Relaxed surfaces of PAlC2 (I-42d)

Miller indices refer to the conventional cell with roughly a = 4.4 Å, c = 8.4 Å. A slab's termination, or an adsorbate's site, needn't be the most stable one. Unless it was free, the lattice is the bulk crystal's, which may come from another functional.

A (001) slab (12 Al, 24 C and 12 P atoms), relaxed in r2SCAN:
48
Lattice="4.4586 0 0 0 8.9171 0 0 0 26.5882" pbc="T T F"
C 4.005 0.508 7.226
C 0.446 8.398 7.228
Al 0.143 2.309 8.006
P 2.24 4.465 7.971
Al 4.308 6.595 8.011
P 2.226 8.914 7.997
C 1.404 1.19 9.072
C 3.248 3.354 9.06
C 1.219 5.561 9.061
C 3.052 7.729 9.075
Al 4.455 0 10.058
P 2.323 2.258 10.138
P 2.137 6.659 10.141
Al 0.005 4.456 10.151
C 3.387 1.285 11.182
C 1.166 3.161 11.193
C 3.304 5.753 11.184
C 1.064 7.634 11.176
P 0.04 2.222 12.24
P 4.419 6.695 12.236
Al 2.217 8.915 12.225
Al 2.242 4.46 12.259
C 0.933 1.101 13.306
C 3.561 3.344 13.294
C 0.933 5.587 13.282
C 3.493 7.802 13.294
Al 2.242 2.227 14.329
P 0.04 4.466 14.348
Al 2.217 6.69 14.364
P 4.419 8.91 14.352
C 3.304 0.935 15.404
C 1.166 3.527 15.396
C 3.387 5.403 15.406
C 1.064 7.971 15.412
P 2.137 0.029 16.448
Al 0.005 2.232 16.438
P 2.323 4.43 16.45
Al 4.455 6.687 16.53
C 1.219 1.127 17.528
C 3.248 3.334 17.529
C 1.404 5.498 17.516
C 3.052 7.876 17.513
Al 4.308 0.093 18.577
P 2.24 2.223 18.617
Al 0.143 4.379 18.582
P 2.226 6.691 18.591
C 4.005 6.18 19.362
C 0.446 7.207 19.36

A (001) slab (6 Al, 12 C and 6 P atoms), relaxed in r2SCAN with the first 8 atoms held:
24
Lattice="4.4586 0 0 0 4.4586 0 0 0 25.5325" pbc="T T F"
Al 0 0 11.183
P 2.229 2.229 11.183
C 1.299 1.115 12.238
C 3.16 3.344 12.238
P 2.229 0 13.294
Al 0 2.229 13.294
C 3.344 0.931 14.35
C 1.115 3.528 14.35
P 0.135 4.344 6.887
Al 1.89 2.634 7.166
C 0.958 1.13 8.026
C 3.506 3.336 8.003
Al 2.24 0.059 9.08
P 4.429 2.21 9.073
C 1.111 3.168 10.106
C 3.357 1.29 10.157
P 0 0 15.384
Al 2.229 2.229 15.458
C 0.878 1.064 16.478
C 3.581 3.395 16.478
Al 2.229 0 17.61
P 0 2.23 17.553
C 2.714 1.75 18.351
C 1.743 2.71 18.351

A (116) slab (18 Al, 36 C and 18 P atoms), relaxed in r2SCAN with the first 24 atoms held:
72
Lattice="6.3054 0 0 0 10.3579 0 0 0 24.5767" pbc="T T F"
P 1.576 4.022 10.816
Al 4.729 4.022 10.816
P 0 9.201 10.816
Al 3.153 9.201 10.816
C 3.283 0.831 11.084
C 4.599 6.01 11.084
C 6.175 0.594 11.19
C 1.706 5.773 11.19
Al 1.576 1.143 12.101
P 4.729 1.143 12.101
Al 0 6.322 12.101
P 3.153 6.322 12.101
C 1.446 3.131 12.369
C 0.13 8.31 12.369
C 4.859 2.894 12.476
C 3.023 8.073 12.476
P 0 3.443 13.386
Al 3.153 3.443 13.386
P 1.576 8.622 13.386
Al 4.729 8.622 13.386
C 4.599 0.253 13.655
C 3.283 5.432 13.655
C 1.706 0.015 13.761
C 6.175 5.194 13.761
Al 1.846 2.432 7.115
Al 6.035 7.611 7.115
P 4.283 2.49 7.167
C 1.361 4.255 7.166
P 3.599 7.669 7.167
C 0.215 9.434 7.166
C 4.85 4.062 7.344
C 3.032 9.241 7.344
Al 3.051 4.682 8.077
Al 4.83 9.861 8.077
P 0.03 4.553 8.211
P 1.546 9.732 8.211
C 4.618 1.411 8.548
C 3.264 6.59 8.548
C 1.698 1.139 8.599
C 6.183 6.318 8.599
Al 0.01 1.738 9.532
Al 1.566 6.917 9.532
P 3.144 1.72 9.562
P 4.738 6.899 9.562
C 0.118 3.717 9.823
C 1.459 8.896 9.823
C 3.023 3.492 9.866
C 4.859 8.671 9.866
Al 6.296 0.538 14.691
P 3.162 0.563 14.687
Al 1.585 5.717 14.691
P 4.72 5.742 14.687
C 0.05 2.542 14.871
C 1.526 7.721 14.871
C 2.968 2.295 15.131
C 4.914 7.474 15.131
P 1.429 2.803 15.958
Al 4.68 2.894 16.025
P 0.148 7.982 15.958
Al 3.202 8.073 16.025
C 1.585 4.483 16.344
C 4.492 4.894 16.304
C 6.296 9.662 16.344
C 3.39 10.073 16.304
Al 1.625 0.046 17.085
Al 6.256 5.225 17.085
C 0.735 1.734 17.277
C 5.654 1.656 17.26
C 2.227 6.835 17.26
C 0.841 6.913 17.277
P 2.965 5.121 17.375
P 4.917 10.3 17.375

A (110) slab (8 Al, 16 C and 8 P atoms), relaxed in r2SCAN:
32
Lattice="5.2698 0 0 -1.4976 5.0525 0 0 0 25.2145" pbc="T T F"
C -0.669 4.332 6.909
Al 2.545 0.077 7.235
C 2.86 1.993 7.26
P 4.395 2.751 7.359
C 0.213 1.948 8.493
P 1.908 2.516 8.64
Al 3.766 5.033 8.602
C 1.927 4.297 8.805
C 2.651 1.775 10.122
Al 4.521 2.492 10.254
P 1.142 5.036 10.252
C -0.57 4.497 10.354
C 2.067 4.501 11.691
Al 1.889 2.504 11.823
P 3.78 5.019 11.81
C 0.028 1.758 11.952
C -0.72 4.284 13.263
P 4.529 2.493 13.405
Al 1.141 5.03 13.391
C 2.815 1.975 13.524
C 0.179 1.97 14.861
P 1.891 2.51 14.963
Al 3.772 5.018 14.961
C 1.902 4.301 15.092
C 2.676 1.77 16.41
Al 4.515 2.507 16.612
P 1.159 5.042 16.574
C -0.536 4.474 16.722
P 5.144 0.225 17.856
Al 1.796 2.603 17.979
C 2.111 4.519 17.955
C 0.08 1.806 18.306

A (112) slab (10 Al, 20 C and 10 P atoms), relaxed in r2SCAN with the first 8 atoms held:
40
Lattice="5.2698 0 0 0 6.3054 0 0 0 24.7608" pbc="T T F"
C 4.113 1.706 12.013
C 1.478 6.175 12.013
C 1.323 3.283 12.221
C 3.958 4.599 12.221
Al 4.881 0 12.748
Al 2.246 1.576 12.748
P 4.881 3.153 12.748
P 2.246 4.729 12.748
C 0.219 3.144 6.956
C 2.854 4.738 6.956
P 3.814 3.349 7.265
P 1.179 4.533 7.265
Al 3.662 0.038 7.823
Al 1.027 1.538 7.823
C 3.01 1.974 7.857
C 0.376 5.907 7.857
C 3.333 2.813 9.351
C 0.698 5.068 9.351
C 3.252 0.051 9.784
C 0.617 1.525 9.784
Al 1.5 3.239 10.159
Al 4.135 4.642 10.159
P 1.547 0.06 10.259
P 4.182 1.517 10.259
C 4.865 3.019 14.548
C 2.23 4.862 14.548
C 4.722 0.12 14.736
C 2.087 1.457 14.736
P 3.011 0.004 15.259
P 0.376 1.572 15.259
Al 2.992 3.175 15.311
Al 0.357 4.707 15.311
C 0.364 1.697 17.07
C 2.999 6.184 17.07
C 2.83 3.278 17.33
C 0.195 4.604 17.33
Al 3.762 1.621 17.544
Al 1.127 6.261 17.544
P 1.099 3.139 17.997
P 3.734 4.742 17.997
